Relaxed surfaces of Cu3As (P63cm)

Miller indices refer to the conventional cell with roughly a = 7.2 Å, c = 7.3 Å. A slab's termination, or an adsorbate's site, needn't be the most stable one. Unless it was free, the lattice is the bulk crystal's, which may come from another functional.

A (10-10) slab (12 As and 36 Cu atoms), relaxed in r2SCAN with the first 18 atoms held:
48
Lattice="7.0406 0 0 0 7.453 0 0 0 24.669" pbc="T T F"
Cu 2.229 3.196 10.93
Cu 4.812 6.922 10.93
Cu 0 1.079 11.135
As 4.711 1.94 11.105
Cu 0 4.806 11.135
As 2.33 5.667 11.105
Cu 2.559 0.663 11.502
Cu 4.482 4.39 11.502
Cu 5.444 0.663 13.167
As 1.139 1.94 13.167
Cu 3.52 2.602 13.167
Cu 6.104 3.196 13.167
Cu 1.597 4.39 13.167
As 5.902 5.667 13.167
Cu 3.52 6.328 13.167
Cu 0.937 6.922 13.167
Cu 2.559 0.663 14.833
Cu 4.482 4.39 14.833
As 4.582 1.818 6.589
As 2.458 5.545 6.589
Cu 2.444 3.123 7.128
Cu 4.596 6.85 7.128
Cu 6.753 2.601 7.251
Cu 0.287 6.328 7.251
Cu 2.352 0.421 7.454
Cu 4.688 4.147 7.454
Cu 6.009 0.686 8.719
Cu 1.032 4.412 8.719
Cu 3.8 1.959 8.901
Cu 3.24 5.685 8.901
As 1.229 1.926 9.013
As 5.812 5.653 9.013
Cu 5.978 3.203 9.52
Cu 1.063 6.93 9.52
As 4.769 1.911 15.302
As 2.272 5.638 15.302
Cu 0.304 1.815 15.393
Cu 6.737 5.541 15.393
Cu 2.469 3.131 15.63
Cu 4.571 6.858 15.63
Cu 5.876 3.422 16.845
Cu 1.164 7.148 16.845
Cu 3.262 1.239 17.109
Cu 3.779 4.966 17.109
Cu 5.971 0.736 17.196
Cu 1.07 4.462 17.196
As 1.07 2.033 17.711
As 5.97 5.76 17.711

A (10-10) slab (12 As and 36 Cu atoms), relaxed in r2SCAN with the first 32 atoms held:
48
Lattice="7.0406 0 0 0 7.453 0 0 0 24.669" pbc="T T F"
As 4.582 1.818 5.339
As 2.458 5.545 5.339
Cu 2.444 3.123 5.878
Cu 4.596 6.85 5.878
Cu 6.753 2.601 6.001
Cu 0.287 6.328 6.001
Cu 2.352 0.421 6.204
Cu 4.688 4.147 6.204
Cu 6.009 0.686 7.469
Cu 1.032 4.412 7.469
Cu 3.8 1.959 7.651
Cu 3.24 5.685 7.651
As 1.229 1.926 7.763
As 5.812 5.653 7.763
Cu 5.978 3.203 8.27
Cu 1.063 6.93 8.27
Cu 2.229 3.196 9.68
Cu 4.812 6.922 9.68
Cu 0 1.079 9.885
As 4.711 1.94 9.855
Cu 0 4.806 9.885
As 2.33 5.667 9.855
Cu 2.559 0.663 10.252
Cu 4.482 4.39 10.252
Cu 5.444 0.663 11.917
As 1.139 1.94 11.917
Cu 3.52 2.602 11.917
Cu 6.104 3.196 11.917
Cu 1.597 4.39 11.917
As 5.902 5.667 11.917
Cu 3.52 6.328 11.917
Cu 0.937 6.922 11.917
Cu 2.492 0.679 13.483
Cu 4.549 4.405 13.483
As 4.78 1.909 14.034
As 2.261 5.635 14.034
Cu 0.335 1.913 14.18
Cu 6.706 5.64 14.18
Cu 2.539 3.165 14.315
Cu 4.502 6.891 14.315
Cu 5.842 3.427 15.578
Cu 1.199 7.153 15.578
Cu 3.219 1.255 15.785
Cu 3.822 4.982 15.785
Cu 5.984 0.665 15.882
Cu 1.056 4.392 15.882
As 1.054 1.998 16.5
As 5.987 5.724 16.5

A (10-10) slab with S added as an adsorbate (12 As, 36 Cu and 1 S atoms), relaxed in r2SCAN with the first 32 atoms held:
49
Lattice="7.0406 0 0 0 7.453 0 0 0 24.669" pbc="T T F"
As 1.07 2.033 5.708
As 5.97 5.76 5.708
Cu 5.971 0.736 6.223
Cu 1.07 4.462 6.223
Cu 3.262 1.239 6.31
Cu 3.779 4.966 6.31
Cu 5.876 3.422 6.574
Cu 1.164 7.148 6.574
Cu 2.469 3.131 7.789
Cu 4.571 6.858 7.789
Cu 0.304 1.815 8.026
Cu 6.737 5.541 8.026
As 4.769 1.911 8.117
As 2.272 5.638 8.117
Cu 2.559 0.663 8.586
Cu 4.482 4.39 8.586
Cu 5.444 0.663 10.252
As 1.139 1.94 10.252
Cu 3.52 2.602 10.252
Cu 6.104 3.196 10.252
Cu 1.597 4.39 10.252
As 5.902 5.667 10.252
Cu 3.52 6.328 10.252
Cu 0.937 6.922 10.252
Cu 2.559 0.663 11.917
Cu 4.482 4.39 11.917
Cu 0 1.079 12.284
As 4.711 1.94 12.314
Cu 0 4.806 12.284
As 2.33 5.667 12.314
Cu 2.229 3.196 12.489
Cu 4.812 6.922 12.489
Cu 6.07 3.235 13.962
Cu 1.1 6.974 14.1
As 1.15 1.945 14.256
Cu 5.705 0.793 14.426
Cu 3.566 2.208 14.449
As 6.01 5.629 14.417
Cu 2.841 4.95 14.56
Cu 4.415 6.668 15.841
Cu 4.665 4.022 15.962
Cu 0.747 5.287 15.956
Cu 6.771 2.699 16.271
Cu 2.219 3.042 16.397
Cu 6.786 0.142 16.537
Cu 2.25 0.189 16.47
As 4.584 1.571 16.584
As 2.827 5.311 17.046
S 1.044 1.589 17.77

A (10-10) slab (12 As and 36 Cu atoms), relaxed in r2SCAN with the first 32 atoms held:
48
Lattice="7.0406 0 0 0 7.453 0 0 0 24.669" pbc="T T F"
As 1.07 2.033 5.708
As 5.97 5.76 5.708
Cu 5.971 0.736 6.223
Cu 1.07 4.462 6.223
Cu 3.262 1.239 6.31
Cu 3.779 4.966 6.31
Cu 5.876 3.422 6.574
Cu 1.164 7.148 6.574
Cu 2.469 3.131 7.789
Cu 4.571 6.858 7.789
Cu 0.304 1.815 8.026
Cu 6.737 5.541 8.026
As 4.769 1.911 8.117
As 2.272 5.638 8.117
Cu 2.559 0.663 8.586
Cu 4.482 4.39 8.586
Cu 5.444 0.663 10.252
As 1.139 1.94 10.252
Cu 3.52 2.602 10.252
Cu 6.104 3.196 10.252
Cu 1.597 4.39 10.252
As 5.902 5.667 10.252
Cu 3.52 6.328 10.252
Cu 0.937 6.922 10.252
Cu 2.559 0.663 11.917
Cu 4.482 4.39 11.917
Cu 0 1.079 12.284
As 4.711 1.94 12.314
Cu 0 4.806 12.284
As 2.33 5.667 12.314
Cu 2.229 3.196 12.489
Cu 4.812 6.922 12.489
Cu 6.001 3.235 13.879
Cu 1.057 6.99 13.976
Cu 5.648 0.769 14.366
As 6.027 5.624 14.385
As 1.271 1.994 14.458
Cu 3.4 5.744 14.468
Cu 3.703 2.273 14.58
Cu 2.202 3.784 15.763
Cu 2.539 0.316 15.857
Cu 4.68 4.208 16.024
Cu 0.667 5.689 16.105
Cu 6.902 3.163 16.166
Cu 0.076 0.643 16.273
Cu 4.881 6.819 16.266
As 4.942 1.795 16.684
As 2.846 5.666 17.03
